Relaxed point defects in TiN (Fm-3m)

Each is one defect in a periodic cell, named by the atoms that it adds and removes. Nearby atoms may have rearranged, and its site needn't be the most stable one. Unless it was free, the lattice is the bulk crystal's, which may come from another functional.

One interstitial H atom (HN27Ti27), relaxed in r2SCAN with the lattice free:
55
Lattice="6.3603 0 -6.3603 -6.3603 -6.3603 0 0 6.3603 -6.3603" pbc="T T T"
N 0 -0.001 -10.611
N 2.119 2.118 -10.606
N 4.241 4.24 -10.606
N 2.191 4.168 -8.556
N -0.003 -2.125 -8.489
Ti 2.11 -2.111 -8.475
N -2.125 -0.001 -8.486
Ti 0.012 -0.013 -8.475
N 2.124 0.002 -8.489
N 0 2.124 -8.486
Ti 2.121 2.112 -8.486
N 4.241 2.118 -8.484
Ti 4.247 4.238 -8.486
Ti 0.021 4.259 -8.465
Ti 2.1 6.338 -8.465
H 1.061 5.299 -7.425
N 0 -4.248 -6.364
N -2.125 -2.123 -6.364
Ti 0.012 -2.111 -6.376
N 2.124 -2.125 -6.362
Ti -2.113 -0.001 -6.365
N -0.003 0.002 -6.362
Ti 2.11 -0.013 -6.376
N 4.246 -0.001 -6.364
N -2.119 2.118 -6.367
Ti 0 2.112 -6.365
N 2.122 2.124 -6.364
Ti 4.241 2.118 -6.362
Ti 2.1 4.259 -6.386
Ti 0.021 6.338 -6.386
N -4.169 0.069 -6.295
N -0.07 4.168 -6.295
N -4.239 -2.123 -4.251
Ti 2.121 -2.122 -4.252
Ti 0 -0.001 -4.252
N -2.119 -4.242 -4.245
Ti -0.002 -4.242 -4.245
Ti -2.119 -2.125 -4.245
N 0 -2.123 -4.24
Ti -4.239 -0.001 -4.239
N -2.119 -0.003 -4.245
N 2.122 -0.001 -4.24
Ti 4.241 0.001 -4.245
Ti -2.119 2.118 -4.245
N 0.002 2.118 -4.245
Ti 2.124 2.118 -4.245
Ti 0 4.238 -4.239
N -0.07 0.069 -2.195
N -4.239 -4.248 -2.126
Ti -2.119 -4.242 -2.128
N -2.114 -2.123 -2.126
Ti -2.126 -0.001 -2.126
Ti 0 2.125 -2.126
Ti -4.239 -4.235 -0.004
Ti -2.126 -2.122 -0.004
